Relaxed point defects in LiTlMgGeSe4 (I-4)

Each is one defect in a periodic cell, named by the atoms that it adds and removes. Nearby atoms may have rearranged, and its site needn't be the most stable one. Unless it was free, the lattice is the bulk crystal's, which may come from another functional.

One interstitial Tl atom (Ge6Li6Mg6Se24Tl7, charge +2, atomic moments summing to 0.7 μB), loosely relaxed in r2SCAN:
49
Lattice="-6.936 0 8.7317 -6.936 0 -8.7317 -3.468 -10.404 -4.3659" pbc="T T T"
Se -8.211 -4.897 -9.423
Li -6.922 -7.123 -8.594
Se -9.105 -8.522 -7.866
Ge -10.44 -7.07 -6.561
Tl -6.834 -3.493 -6.599
Tl -13.897 -10.398 -6.496
Se -9.009 -5.648 -5.365
Se -11.843 -8.368 -5.183
Se -4.879 -8.311 -5.1
Se -4.828 -1.477 -5.112
Mg -7.111 -7.14 -4.393
Mg -13.857 -6.999 -4.272
Li -10.371 -3.588 -4.299
Mg -6.981 -0.216 -4.263
Se -5.984 -4.917 -3.71
Se -15.247 -9.084 -3.47
Se -8.388 -9.156 -3.449
Se -12.476 -4.963 -3.426
Se -8.424 -2.121 -3.278
Tl -3.32 -4.365 -2.939
Tl -10.389 -7.026 -2.097
Ge -7.026 -3.564 -2.072
Ge -13.752 -3.539 -2.074
Tl -3.435 -0.06 -2.099
Tl -3.529 -7.392 -1.975
Se -5.44 -2.282 -0.874
Se -5.578 -9.206 -0.758
Se -12.456 -9.123 -0.823
Se -12.395 -2.147 -0.779
Se -8.32 -4.948 -0.699
Mg -10.39 -3.573 0
Li -6.968 -0.174 0.012
Li -13.888 -0.07 -0.029
Li -6.987 -7.095 0.092
Mg -3.386 -3.579 0.225
Se -4.797 -5.718 0.723
Se -11.794 -5.617 0.884
Se -2.093 -1.463 0.903
Se -9.078 -8.44 0.963
Se -9.042 -1.579 1.075
Tl -6.646 -3.649 2.068
Ge -10.455 -7 2.223
Ge -3.498 -0.114 2.216
Ge -10.441 -0.057 2.266
Li -9.462 -2.868 3.27
Se -8.917 -5.595 3.406
Se -4.873 -1.48 3.544
Mg -6.898 -0.06 4.35
Se -8.202 -2.054 5.414

One interstitial Ge atom (Ge7Li6Mg6Se24Tl6, charge +4), loosely relaxed in r2SCAN:
49
Lattice="-6.936 0 8.7317 -6.936 0 -8.7317 -3.468 -10.404 -4.3659" pbc="T T T"
Se -12.031 -9.307 -9.79
Se -8.432 -4.781 -9.621
Li -6.998 -6.872 -8.77
Se -9.01 -8.343 -7.891
Ge -6.983 -0.121 -7.139
Ge -10.431 -6.96 -6.643
Tl -6.759 -10.224 -6.444
Tl -7.13 -3.723 -6.39
Se -5.182 -1.299 -5.519
Se -11.88 -8.341 -5.393
Se -9.108 -5.641 -5.196
Se -4.824 -8.257 -5.012
Mg -13.811 -6.852 -4.399
Li -10.505 -3.558 -4.387
Li -10.404 -10.335 -4.273
Mg -7.028 -6.977 -4.282
Li -3.46 -3.486 -4.304
Mg -6.744 -0.22 -3.688
Se -15.205 -8.956 -3.623
Se -8.412 -2.199 -3.557
Se -5.658 -4.906 -3.499
Se -12.494 -4.87 -3.384
Se -8.348 -8.947 -3.236
Ge -13.883 -10.352 -2.233
Tl -3.445 -6.789 -2.237
Ge -7.035 -3.508 -2.165
Ge -13.916 -3.424 -2.172
Tl -10.292 -0.232 -2.031
Tl -10.424 -6.811 -1.86
Se -5.565 -1.919 -1.186
Se -12.594 -9.03 -0.81
Se -12.556 -2.064 -0.766
Se -8.339 -4.758 -0.656
Mg -10.452 -10.384 -0.246
Mg -3.665 -3.491 -0.182
Li -7.048 -6.938 0.166
Mg -10.467 -3.451 0.154
Se -4.886 -5.58 0.75
Se -2.269 -1.51 0.805
Se -9.119 -8.483 1.048
Se -11.85 -5.536 0.963
Se -9.022 -1.432 0.979
Ge -3.465 -0.048 2.236
Ge -10.428 -6.91 2.272
Tl -6.83 -3.501 2.3
Li -10.038 -10.122 2.952
Se -8.969 -5.52 3.493
Se -4.788 -1.289 3.704
Se -8.306 -1.948 5.272

One interstitial Ge atom (Ge7Li6Mg6Se24Tl6, charge +2), relaxed in r2SCAN:
49
Lattice="-6.936 0 8.7317 -6.936 0 -8.7317 -3.468 -10.404 -4.3659" pbc="T T T"
Ge -10.381 -9.097 -11.604
Se -8.319 -4.81 -9.544
Mg -10.554 -10.365 -8.738
Li -6.913 -6.972 -8.675
Se -9.075 -8.378 -7.964
Ge -10.345 -6.965 -6.579
Tl -7.161 -10.325 -6.522
Tl -6.814 -3.444 -6.461
Se -11.835 -8.274 -5.316
Se -8.926 -5.601 -5.289
Se -4.932 -1.231 -5.198
Se -4.734 -8.383 -4.979
Mg -13.782 -6.831 -4.4
Li -10.331 -3.476 -4.398
Mg -6.924 -6.924 -4.213
Se -14.978 -9.079 -3.812
Se -8.317 -9.032 -3.59
Se -12.446 -4.828 -3.519
Se -8.222 -2.141 -3.543
Se -5.464 -4.878 -3.426
Tl -10.351 -6.922 -2.282
Ge -13.801 -3.486 -2.167
Tl -10.376 -0.146 -2.242
Ge -7.034 -10.382 -2.146
Ge -6.899 -3.481 -2.127
Tl -3.429 -6.502 -1.944
Se -12.445 -8.979 -0.944
Se -8.343 -4.855 -0.864
Se -5.724 -8.966 -0.793
Se -12.453 -2.177 -0.769
Se -5.542 -2.087 -0.799
Mg -10.434 -10.36 -0.059
Mg -10.408 -3.562 0.092
Mg -3.434 -3.381 0.077
Li -7.063 -0.01 0.061
Li -7.046 -6.904 0.162
Se -4.719 -5.568 0.726
Se -9.024 -8.414 1.006
Se -11.762 -5.636 1.021
Se -9.025 -1.536 1.011
Se -2.087 -1.424 1.064
Tl -6.832 -3.535 2.114
Ge -10.36 -0.019 2.197
Ge -10.303 -6.955 2.303
Se -4.948 -1.367 3.511
Se -8.965 -5.538 3.602
Li -10.348 -3.306 4.35
Se -8.28 -1.924 5.468
Li -7.672 -0.634 7.71

One interstitial Ge atom (Ge7Li6Mg6Se24Tl6, charge +3, atomic moments summing to 0.7 μB), relaxed in r2SCAN:
49
Lattice="-6.936 0 8.7317 -6.936 0 -8.7317 -3.468 -10.404 -4.3659" pbc="T T T"
Se -12.071 -9.326 -9.804
Se -8.428 -4.764 -9.541
Li -7 -6.914 -8.794
Se -8.995 -8.363 -7.818
Ge -7.003 -0.156 -7.251
Ge -10.435 -6.993 -6.564
Tl -7.128 -3.765 -6.466
Tl -6.721 -10.301 -6.344
Se -5.184 -1.307 -5.572
Se -11.876 -8.342 -5.285
Se -4.787 -8.251 -5.057
Se -9.095 -5.68 -5.139
Mg -13.802 -6.777 -4.445
Li -10.509 -3.55 -4.431
Li -10.384 -10.368 -4.256
Mg -6.975 -6.989 -4.294
Li -3.566 -3.502 -4.346
Mg -6.773 -0.185 -3.806
Se -8.357 -2.216 -3.604
Se -15.173 -8.828 -3.533
Se -5.627 -4.952 -3.422
Se -8.305 -8.97 -3.283
Se -12.511 -4.821 -3.346
Ge -13.883 -10.346 -2.251
Ge -7.042 -3.536 -2.166
Ge -13.983 -3.401 -2.164
Tl -3.418 -6.832 -2.097
Tl -10.219 -0.229 -2.146
Tl -10.428 -6.867 -1.985
Se -5.586 -1.973 -1.144
Se -12.589 -9.068 -0.795
Se -12.612 -1.994 -0.809
Se -8.401 -4.765 -0.692
Mg -3.711 -3.533 -0.163
Mg -10.484 -10.394 -0.1
Li -7.04 -6.917 0.078
Mg -10.531 -3.425 0.069
Se -11.84 -5.553 0.878
Se -4.905 -5.594 0.86
Se -2.3 -1.597 0.901
Se -9.07 -1.415 0.893
Se -9.091 -8.44 1.016
Ge -10.422 -6.878 2.229
Tl -6.901 -3.436 2.264
Ge -3.502 -0.086 2.265
Li -9.596 -9.799 3.166
Se -8.989 -5.482 3.461
Se -4.851 -1.307 3.734
Se -8.388 -2.019 5.208

One interstitial Ge atom (Ge7Li6Mg6Se24Tl6, charge +1, atomic moments summing to 0.5 μB), loosely relaxed in r2SCAN:
49
Lattice="-6.936 0 8.7317 -6.936 0 -8.7317 -3.468 -10.404 -4.3659" pbc="T T T"
Ge -10.339 -9.301 -11.744
Se -8.185 -4.784 -9.442
Mg -10.545 -10.337 -8.848
Li -6.905 -6.968 -8.654
Se -9.102 -8.351 -7.971
Tl -7.174 -10.317 -6.561
Ge -10.362 -6.953 -6.554
Tl -6.852 -3.432 -6.47
Se -11.795 -8.282 -5.257
Se -8.905 -5.615 -5.28
Se -4.888 -1.229 -5.192
Se -4.723 -8.384 -5.052
Li -10.326 -3.446 -4.47
Mg -13.724 -6.784 -4.394
Mg -6.92 -6.975 -4.233
Se -14.886 -9.018 -3.786
Se -8.351 -9.068 -3.615
Se -8.282 -2.064 -3.573
Se -5.571 -4.874 -3.5
Se -12.406 -4.791 -3.478
Ge -13.797 -10.403 -2.157
Tl -10.346 -6.93 -2.245
Ge -6.954 -3.455 -2.207
Tl -10.389 -0.066 -2.237
Tl -3.373 -6.579 -2.058
Ge -13.742 -3.457 -2.085
Se -12.432 -8.971 -0.887
Se -5.73 -8.977 -0.9
Se -8.354 -4.812 -0.873
Se -5.536 -2.123 -0.885
Se -12.375 -2.085 -0.764
Li -0.769 -0.707 -0.811
Mg -3.504 -3.539 -0.022
Li -7.034 -0.06 0.015
Mg -10.458 -10.343 0.057
Li -7.008 -6.886 0.085
Mg -10.395 -3.523 0.1
Se -4.832 -5.572 0.872
Se -9.008 -8.35 0.973
Se -11.759 -5.605 1.015
Se -8.995 -1.514 1.021
Se -2.27 -1.604 1.08
Tl -6.821 -3.477 2.188
Ge -3.62 -0.028 2.204
Ge -10.295 -6.918 2.291
Se -8.944 -5.518 3.603
Se -4.996 -1.324 3.595
Li -10.364 -3.34 4.398
Se -8.28 -1.946 5.544

Se in place of one Li atom (Ge6Li5Mg6Se25Tl6, charge +3), relaxed in r2SCAN:
48
Lattice="-6.936 0 8.7317 -6.936 0 -8.7317 -3.468 -10.404 -4.3659" pbc="T T T"
Se -8.361 -4.83 -9.557
Mg -10.404 -10.401 -8.832
Se -6.89 -0.029 -8.659
Se -9.023 -8.396 -7.893
Ge -10.413 -6.966 -6.634
Tl -7.018 -3.517 -6.523
Tl -6.863 -10.258 -6.358
Se -4.966 -1.413 -5.418
Se -11.829 -8.279 -5.27
Se -9.07 -5.537 -5.318
Se -4.772 -8.168 -4.846
Mg -13.746 -6.729 -4.492
Li -10.423 -3.44 -4.374
Mg -7.088 -6.808 -4.237
Se -15.121 -9.042 -3.773
Se -8.332 -2.03 -3.563
Se -8.358 -8.936 -3.527
Se -5.581 -4.852 -3.491
Se -12.431 -4.794 -3.325
Ge -6.947 -10.331 -2.256
Tl -3.37 -6.944 -2.201
Ge -13.962 -3.431 -2.162
Ge -6.972 -3.425 -2.218
Tl -10.288 -0.075 -2.031
Tl -10.403 -6.974 -1.938
Se -12.534 -9.095 -0.968
Se -5.468 -9.002 -1.021
Se -5.525 -2.049 -0.964
Se -8.337 -4.842 -0.893
Se -12.496 -2.146 -0.732
Mg -3.597 -3.576 -0.183
Li -13.896 -6.999 -0.035
Li -6.983 -7.008 -0.016
Li -6.942 -0.001 -0.014
Mg -10.363 -3.646 0.192
Se -2.207 -1.4 0.675
Se -4.889 -5.602 0.783
Se -9.032 -1.499 0.79
Se -9.029 -8.489 0.994
Se -11.809 -5.673 0.987
Ge -10.409 -0.097 2.079
Tl -6.812 -3.421 2.164
Ge -10.324 -6.995 2.279
Se -8.93 -5.495 3.438
Se -4.83 -1.318 3.447
Li -10.421 -3.431 4.342
Mg -6.959 -0.023 4.315
Se -8.355 -1.991 5.288

Se in place of one Li atom (Ge6Li5Mg6Se25Tl6, charge -1), relaxed in r2SCAN:
48
Lattice="-6.936 0 8.7317 -6.936 0 -8.7317 -3.468 -10.404 -4.3659" pbc="T T T"
Se -8.339 -4.896 -9.645
Mg -10.4 -10.374 -9.275
Li -6.982 -6.97 -8.604
Se -9.116 -8.436 -7.946
Se -6.934 -0.024 -7.555
Ge -10.455 -6.969 -6.671
Tl -6.707 -3.224 -6.657
Se -9.046 -5.484 -5.483
Se -5.132 -8.109 -5.367
Se -11.838 -8.285 -5.261
Se -4.629 -1.403 -4.981
Mg -13.954 -6.989 -4.457
Mg -7.103 -6.796 -4.436
Li -10.391 -3.433 -4.291
Se -12.562 -4.977 -3.656
Se -8.183 -1.994 -3.657
Se -5.563 -4.875 -3.595
Se -8.399 -8.926 -3.526
Se -15.065 -9.16 -3.407
Tl -3.629 -7.185 -2.392
Ge -6.87 -3.42 -2.302
Tl -10.29 -0.015 -2.258
Tl -10.484 -6.914 -2.206
Ge -13.813 -3.574 -2.224
Tl -3.456 -0.004 -2.156
Ge -7.112 -10.279 -2.082
Se -8.345 -4.79 -1.064
Se -12.262 -2.217 -1.143
Se -5.466 -2.146 -0.893
Se -12.352 -9.045 -0.794
Se -5.787 -8.956 -0.68
Mg -10.302 -3.447 -0.091
Li -6.916 -0.009 -0.075
Li -7.107 -6.834 0.025
Mg -3.421 -3.554 -0.025
Se -4.872 -5.579 0.726
Se -11.715 -5.458 0.713
Se -8.909 -1.476 0.914
Se -9.065 -8.318 0.988
Se -2.278 -1.341 1.01
Ge -10.513 -6.872 2.152
Tl -6.844 -3.512 2.225
Ge -10.217 -0.123 2.331
Se -9.034 -5.59 3.478
Se -4.99 -1.322 3.567
Li -10.297 -3.561 4.485
Mg -6.943 -0.007 4.621
Se -8.29 -2.124 5.302

Se in place of one Li atom (Ge6Li5Mg6Se25Tl6, charge +2, atomic moments summing to 0.7 μB), relaxed in r2SCAN:
48
Lattice="-6.936 0 8.7317 -6.936 0 -8.7317 -3.468 -10.404 -4.3659" pbc="T T T"
Se -8.354 -4.818 -9.54
Li -6.98 -7.012 -8.755
Se -6.891 -0.002 -8.673
Se -9.04 -8.406 -7.863
Ge -10.41 -6.966 -6.598
Tl -7.006 -3.496 -6.588
Tl -6.85 -10.276 -6.403
Se -4.944 -1.398 -5.367
Se -9.053 -5.538 -5.302
Se -11.841 -8.265 -5.238
Se -4.778 -8.156 -4.843
Mg -13.769 -6.72 -4.5
Mg -6.942 -0.007 -4.45
Li -10.421 -10.391 -4.367
Li -10.418 -3.445 -4.373
Li -3.479 -3.426 -4.372
Mg -7.074 -6.807 -4.22
Se -15.111 -9.042 -3.783
Se -8.299 -2.069 -3.574
Se -8.341 -8.951 -3.533
Se -5.554 -4.867 -3.448
Se -12.448 -4.79 -3.345
Ge -6.948 -10.341 -2.238
Tl -3.362 -6.965 -2.177
Ge -6.96 -3.442 -2.198
Tl -10.416 -6.95 -2.068
Ge -13.942 -3.429 -2.142
Tl -10.308 -0.069 -2.139
Se -12.528 -9.077 -0.984
Se -5.493 -9.015 -0.973
Se -8.341 -4.847 -0.879
Se -5.536 -2.056 -0.928
Se -12.471 -2.151 -0.725
Mg -3.591 -3.573 -0.163
Li -6.984 -7.006 0.002
Mg -10.363 -3.641 0.207
Se -2.217 -1.406 0.698
Se -4.87 -5.618 0.788
Se -9.042 -1.486 0.802
Se -9.054 -8.468 0.977
Se -11.814 -5.683 0.959
Tl -6.808 -3.42 2.084
Ge -10.418 -0.09 2.092
Ge -10.346 -6.988 2.268
Se -8.94 -5.482 3.408
Se -4.85 -1.328 3.447
Mg -6.97 -0.016 4.311
Se -8.335 -2.003 5.293

Se in place of one Mg atom (Ge6Li6Mg5Se25Tl6, charge +2), loosely relaxed in r2SCAN:
48
Lattice="-6.936 0 8.7317 -6.936 0 -8.7317 -3.468 -10.404 -4.3659" pbc="T T T"
Se -8.495 -4.767 -9.731
Se -9.021 -8.225 -7.99
Tl -6.903 -10.27 -6.573
Ge -10.446 -6.914 -6.565
Tl -6.749 -3.423 -6.396
Se -11.816 -8.319 -5.261
Se -8.945 -5.563 -5.341
Se -4.885 -8.283 -5.215
Se -4.753 -1.284 -4.854
Li -10.597 -3.643 -4.49
Mg -6.96 -6.963 -4.357
Mg -13.925 -7.026 -4.343
Se -6.871 -0.069 -4.228
Li -3.268 -3.78 -4.058
Se -8.254 -2.291 -3.824
Se -8.256 -9.037 -3.466
Se -12.595 -4.948 -3.472
Se -5.514 -4.993 -3.42
Se -15.392 -8.958 -3.323
Tl -10.311 -0.135 -2.26
Tl -10.327 -6.895 -2.178
Ge -6.887 -3.478 -2.23
Ge -13.917 -3.438 -2.233
Ge -13.924 -10.297 -2.067
Tl -3.581 -7.048 -1.821
Se -5.53 -2.004 -0.981
Se -8.379 -4.698 -0.877
Se -12.512 -2.104 -0.894
Se -12.465 -8.942 -0.839
Se -5.704 -9.043 -0.597
Li -13.825 -6.727 -0.178
Mg -10.42 -10.384 -0.051
Mg -10.456 -3.408 0.005
Mg -3.5 -3.362 0.036
Li -0.02 -0.015 0.012
Li -6.974 0 0.059
Li -7.119 -6.739 0.193
Se -11.754 -5.514 0.816
Se -9.041 -8.396 0.884
Se -4.869 -5.48 0.869
Se -9.171 -1.382 1.008
Se -2.031 -1.433 1.012
Ge -10.429 -6.963 2.14
Tl -6.999 -3.441 2.213
Ge -3.457 -0.033 2.262
Se -8.946 -5.633 3.394
Se -4.903 -1.392 3.527
Se -8.339 -2.002 5.202

Se in place of one Mg atom (Ge6Li6Mg5Se25Tl6, charge -2), loosely relaxed in r2SCAN:
48
Lattice="-6.936 0 8.7317 -6.936 0 -8.7317 -3.468 -10.404 -4.3659" pbc="T T T"
Tl -10.346 -7.204 -10.446
Se -8.315 -4.782 -9.483
Se -9.009 -8.038 -7.621
Tl -13.38 -10.267 -6.991
Tl -6.972 -3.473 -6.483
Ge -10.402 -6.683 -6.288
Li -10.403 -10.355 -5.344
Se -5.008 -8.378 -5.252
Se -11.872 -8.089 -5.103
Se -8.95 -5.452 -4.906
Mg -13.994 -6.937 -4.248
Li -3.331 -3.656 -4.138
Li -10.513 -3.448 -4.132
Se -8.593 -9.223 -3.96
Mg -6.89 -7.18 -3.842
Se -8.08 -2.296 -3.679
Se -6.881 -0.021 -3.548
Se -15.25 -9.047 -3.356
Se -12.583 -4.922 -3.371
Se -5.471 -5.032 -3.315
Ge -7.233 -10.322 -2.392
Tl -3.723 -0.055 -2.366
Tl -10.378 -7.052 -2.168
Ge -6.899 -3.626 -2.085
Ge -13.839 -3.419 -2.074
Se -6.212 -8.411 -1.472
Se -12.358 -1.972 -0.982
Se -12.482 -9.18 -0.862
Se -8.515 -4.75 -0.758
Se -5.538 -2.244 -0.764
Li -13.8 -6.933 0.071
Mg -3.429 -3.433 0.094
Li -7.272 -6.783 0.193
Se -8.845 -1.115 0.294
Mg -10.481 -3.209 0.438
Se -11.742 -5.57 0.822
Se -2.152 -1.342 0.974
Se -9.11 -8.423 1.052
Se -4.847 -5.365 1.068
Ge -10.181 -0.122 1.944
Tl -7.107 -3.231 2.097
Ge -10.517 -6.975 2.263
Se -11.149 -2.081 2.805
Se -9.038 -5.63 3.53
Se -4.942 -1.313 3.491
Li -10.403 -10.378 4.362
Mg -6.967 -0.036 4.494
Se -8.314 -2.093 5.327

Se in place of one Mg atom (Ge6Li6Mg5Se25Tl6, charge +1, atomic moments summing to 0.7 μB), loosely relaxed in r2SCAN:
48
Lattice="-6.936 0 8.7317 -6.936 0 -8.7317 -3.468 -10.404 -4.3659" pbc="T T T"
Se -8.487 -4.752 -9.669
Li -6.957 -0.016 -8.694
Se -9.015 -8.212 -7.979
Ge -10.454 -6.917 -6.582
Tl -6.905 -10.3 -6.542
Tl -6.77 -3.397 -6.495
Se -8.958 -5.555 -5.364
Se -11.814 -8.318 -5.259
Se -4.88 -8.273 -5.173
Se -4.729 -1.311 -4.854
Li -10.608 -3.63 -4.506
Mg -6.97 -6.939 -4.373
Mg -13.903 -7.029 -4.331
Se -6.854 -0.066 -4.271
Li -3.262 -3.793 -4.015
Se -8.253 -2.293 -3.867
Se -8.282 -8.998 -3.449
Se -12.581 -4.954 -3.438
Se -5.543 -4.968 -3.447
Se -15.335 -8.993 -3.345
Ge -6.916 -3.472 -2.256
Tl -10.273 -0.131 -2.307
Tl -10.34 -6.895 -2.16
Ge -13.916 -3.45 -2.199
Ge -13.904 -10.327 -2.054
Tl -3.566 -7.063 -1.945
Se -5.561 -2.02 -0.983
Se -8.404 -4.69 -0.89
Se -12.501 -2.089 -0.901
Se -12.452 -8.951 -0.834
Se -5.72 -9.032 -0.6
Li -13.832 -6.738 -0.152
Mg -10.425 -10.374 -0.004
Mg -10.469 -3.411 0.021
Mg -3.529 -3.367 0.037
Li -6.973 0.001 0.055
Li -7.105 -6.757 0.151
Se -11.731 -5.528 0.844
Se -9.033 -8.391 0.92
Se -4.873 -5.479 0.859
Se -9.145 -1.406 1.02
Se -2.087 -1.408 0.999
Ge -10.416 -6.966 2.185
Tl -6.983 -3.442 2.195
Ge -3.487 -0.003 2.274
Se -8.926 -5.637 3.427
Se -4.93 -1.378 3.536
Se -8.317 -2.026 5.207

Se in place of one Mg atom (Ge6Li6Mg5Se25Tl6, charge -1, atomic moments summing to 0.7 μB), relaxed in r2SCAN:
48
Lattice="-6.936 0 8.7317 -6.936 0 -8.7317 -3.468 -10.404 -4.3659" pbc="T T T"
Se -8.345 -4.796 -9.55
Li -6.895 -6.945 -8.675
Se -9.151 -8.131 -7.732
Tl -13.512 -10.353 -6.88
Tl -7.014 -10.387 -6.64
Tl -6.987 -3.469 -6.591
Ge -10.422 -6.713 -6.303
Li -10.44 -10.321 -5.274
Se -4.967 -8.348 -5.228
Se -11.895 -8.101 -5.115
Se -8.902 -5.512 -4.971
Mg -14.008 -6.916 -4.264
Li -3.326 -3.63 -4.155
Li -10.497 -3.517 -4.19
Se -8.595 -9.193 -3.853
Mg -6.88 -7.179 -3.843
Se -8.071 -2.383 -3.719
Se -6.975 -0.09 -3.543
Se -12.583 -4.905 -3.415
Se -15.276 -9.01 -3.339
Se -5.435 -5.066 -3.239
Ge -7.179 -10.343 -2.371
Tl -10.413 -6.993 -2.133
Ge -6.896 -3.643 -2.052
Ge -13.838 -3.417 -2.106
Tl -3.417 -7.16 -1.721
Se -6.115 -8.438 -1.444
Se -12.378 -1.994 -0.955
Se -12.499 -9.162 -0.835
Se -5.52 -2.183 -0.827
Se -8.49 -4.753 -0.715
Mg -3.429 -3.416 0.062
Li -7.197 -6.779 0.242
Se -8.866 -1.112 0.364
Mg -10.496 -3.21 0.488
Se -11.758 -5.576 0.8
Se -2.135 -1.324 0.905
Se -9.097 -8.417 1.019
Se -4.834 -5.353 1.056
Ge -10.222 -0.102 1.994
Tl -7.076 -3.231 2.114
Ge -10.502 -6.962 2.231
Se -11.239 -2.04 2.845
Se -9.03 -5.596 3.478
Se -4.88 -1.327 3.51
Li -10.376 -10.362 4.347
Mg -6.942 -0.029 4.441
Se -8.306 -2.066 5.31

Se in place of one Mg atom (Ge6Li6Mg5Se25Tl6, charge -3, atomic moments summing to 0.6 μB), loosely relaxed in r2SCAN:
48
Lattice="-6.936 0 8.7317 -6.936 0 -8.7317 -3.468 -10.404 -4.3659" pbc="T T T"
Se -8.317 -4.804 -9.491
Se -9.052 -8.018 -7.662
Tl -13.381 -10.306 -6.95
Tl -6.892 -3.489 -6.443
Ge -10.423 -6.696 -6.278
Li -10.403 -10.386 -5.361
Se -5.028 -8.354 -5.268
Se -11.898 -8.101 -5.101
Se -8.959 -5.479 -4.9
Li -3.472 -10.341 -4.335
Mg -14.036 -6.941 -4.247
Li -10.545 -3.46 -4.189
Li -3.343 -3.674 -4.139
Se -8.589 -9.251 -3.999
Mg -6.916 -7.182 -3.846
Se -8.094 -2.315 -3.68
Se -6.908 -0.027 -3.567
Se -5.492 -5.032 -3.357
Se -12.584 -4.935 -3.36
Se -15.335 -8.957 -3.329
Tl -3.73 -0.028 -2.458
Ge -7.238 -10.316 -2.393
Tl -10.387 -7.101 -2.126
Ge -6.889 -3.629 -2.081
Ge -13.845 -3.43 -2.07
Tl -3.44 -7.177 -1.805
Se -6.227 -8.373 -1.494
Se -12.382 -1.982 -0.963
Se -5.471 -2.252 -0.806
Se -12.401 -9.092 -0.737
Se -8.479 -4.778 -0.743
Li -13.784 -6.961 0.073
Mg -3.391 -3.431 0.12
Li -7.216 -6.777 0.244
Se -8.839 -1.173 0.159
Mg -10.467 -3.219 0.442
Se -11.735 -5.585 0.794
Se -2.125 -1.353 1.039
Se -9.044 -8.426 1.131
Se -4.854 -5.312 1.134
Ge -10.154 -0.111 1.955
Tl -7.168 -3.151 2.056
Ge -10.507 -6.967 2.257
Se -11.149 -2.182 2.805
Se -9.025 -5.584 3.484
Se -4.963 -1.308 3.492
Mg -6.953 0 4.552
Se -8.309 -2.099 5.329

Se in place of one Tl atom (Ge6Li6Mg6Se25Tl5, charge +3), relaxed in r2SCAN:
48
Lattice="-6.936 0 8.7317 -6.936 0 -8.7317 -3.468 -10.404 -4.3659" pbc="T T T"
Se -10.408 -7.046 -9.971
Se -8.464 -4.857 -9.617
Se -9.188 -8.247 -8.16
Tl -6.837 -10.3 -6.711
Tl -6.917 -3.418 -6.748
Ge -10.45 -6.949 -6.475
Se -11.923 -8.321 -5.321
Se -4.883 -8.255 -5.282
Se -8.979 -5.566 -5.346
Se -4.869 -1.469 -5.186
Mg -6.987 -0.257 -4.471
Mg -6.86 -6.892 -4.357
Li -10.472 -3.575 -4.364
Li -10.434 -10.313 -4.281
Mg -13.998 -6.934 -4.319
Li -3.463 -3.647 -4.288
Se -8.233 -2.364 -3.639
Se -8.327 -8.864 -3.515
Se -12.528 -4.97 -3.469
Se -15.449 -8.77 -3.071
Se -5.391 -5.142 -3.083
Ge -6.929 -10.347 -2.392
Ge -13.908 -3.504 -2.286
Tl -10.31 -0.223 -2.285
Ge -6.88 -3.552 -2.097
Ge -13.944 -10.353 -2.037
Tl -10.369 -6.873 -1.987
Se -5.422 -9.028 -0.95
Se -12.548 -2.135 -0.919
Se -5.565 -1.989 -0.926
Se -12.439 -9.066 -0.773
Se -8.334 -4.739 -0.667
Mg -3.48 -3.27 -0.163
Li -7.122 -7.017 -0.058
Li -13.715 -6.858 -0.098
Mg -10.461 -3.397 0.034
Se -4.719 -5.682 0.525
Se -2.05 -1.289 0.686
Se -11.719 -5.521 0.809
Se -9.169 -1.251 0.843
Se -9 -8.445 0.957
Tl -6.99 -3.398 1.977
Ge -10.375 -6.934 2.153
Se -8.932 -5.518 3.358
Se -4.726 -1.294 3.437
Li -10.335 -10.241 4.284
Mg -6.873 -0.033 4.366
Se -8.321 -2.079 5.149

Se in place of one Tl atom (Ge6Li6Mg6Se25Tl5, charge +1), loosely relaxed in r2SCAN:
48
Lattice="-6.936 0 8.7317 -6.936 0 -8.7317 -3.468 -10.404 -4.3659" pbc="T T T"
Li -10.529 -10.376 -12.913
Se -8.452 -5.117 -9.747
Mg -10.444 -10.339 -8.639
Li -6.945 -7.129 -8.521
Se -9.021 -8.441 -7.632
Tl -6.815 -10.394 -6.398
Ge -10.414 -6.971 -6.448
Tl -6.905 -3.484 -6.397
Se -11.9 -8.328 -5.213
Se -4.775 -8.225 -5.181
Se -8.968 -5.628 -5.152
Se -4.957 -1.278 -5.203
Mg -13.851 -6.703 -4.728
Li -10.438 -10.348 -4.364
Li -3.53 -3.577 -4.42
Li -10.385 -3.508 -4.448
Mg -6.874 -6.976 -4.284
Se -8.249 -2.129 -3.597
Se -8.251 -9.068 -3.528
Se -12.463 -4.896 -3.549
Se -15.26 -8.544 -3.305
Se -5.489 -4.999 -3.268
Ge -13.92 -3.542 -2.356
Tl -10.397 -0.106 -2.358
Se -2.737 -6.765 -2.288
Tl -10.334 -6.945 -2.182
Ge -6.947 -3.493 -2.164
Ge -13.923 -10.283 -2.017
Se -5.392 -9.043 -1.097
Se -12.66 -2.213 -0.877
Se -5.57 -2.059 -0.903
Se -12.404 -9.044 -0.777
Se -8.386 -4.746 -0.78
Li -6.847 -6.981 -0.105
Mg -3.646 -3.556 -0.011
Mg -10.528 -3.477 0.024
Se -9.351 -1.176 0.731
Se -9.037 -8.379 0.818
Se -11.859 -5.578 0.789
Se -2.145 -1.602 0.873
Se -4.895 -5.542 1.033
Tl -6.982 -3.251 1.939
Ge -10.402 -6.92 2.075
Ge -3.437 -0.073 2.172
Se -8.945 -5.38 3.091
Se -4.862 -1.387 3.524
Mg -6.918 -0.066 4.425
Se -8.383 -2.128 5.158
